Relaxed structures: Im-3m Na(110) on Pm-3m VTc(110)

2 cells of Na(110) on 2 of VTc(110), with [001] along [1-10]; the film is strained by +1.5% and +1.5% in the plane and −1.1% along its normal. The learned potential PET-MAD placed the film on the substrate, for up to three pairs of terminations. DFT then relaxed up to 6 Å on each side of the interface, with the rest of the substrate held and the rest of the film rigid, and the same atoms of each slab alone.

The interface (Na8Tc12V12), relaxed in r2SCAN+rVV10:
32
Lattice="0 4.247 0 -6.0062 0 0 0 0 35.84" pbc="T T F"
V -5.999 2.121 6.927
V -2.996 2.121 6.927
Tc -4.497 4.243 6.954
Tc -1.494 4.243 6.954
Tc -4.504 2.121 8.979
Tc -1.501 2.121 8.979
V -6.004 4.245 8.956
V -3.001 4.245 8.956
V -3.004 2.123 11.077
V -0.001 2.123 11.077
Tc -4.504 4.246 11.07
Tc -1.501 4.246 11.07
Tc -4.502 2.123 13.191
Tc -1.497 2.123 13.194
V -3.003 4.246 13.186
V -0.002 4.246 13.193
V -6.005 2.123 15.336
V -3.002 2.123 15.304
Tc -4.507 4.246 15.296
Tc -1.497 4.246 15.312
Tc -4.452 2.123 17.337
V -3.011 4.246 17.329
V -0.005 0 17.414
Tc -1.479 2.123 17.401
Na -5.413 2.127 20.134
Na -2.296 0.003 20.166
Na -5.29 0.001 23.238
Na -2.287 2.124 23.24
Na -2.309 0.001 26.271
Na -5.312 2.124 26.271
Na -5.312 0.005 29.195
Na -2.308 2.128 29.195

The strained slab of Im-3m Na(110) alone (Na8), relaxed in r2SCAN+rVV10:
8
Lattice="0 4.247 0 -6.0062 0 0 0 0 22.4" pbc="T T F"
Na -5.3 2.121 6.748
Na -2.298 4.245 6.744
Na -5.299 0 9.697
Na -2.296 2.123 9.695
Na -2.313 0.001 12.64
Na -5.316 2.124 12.64
Na -5.316 0.005 15.564
Na -2.313 2.128 15.564
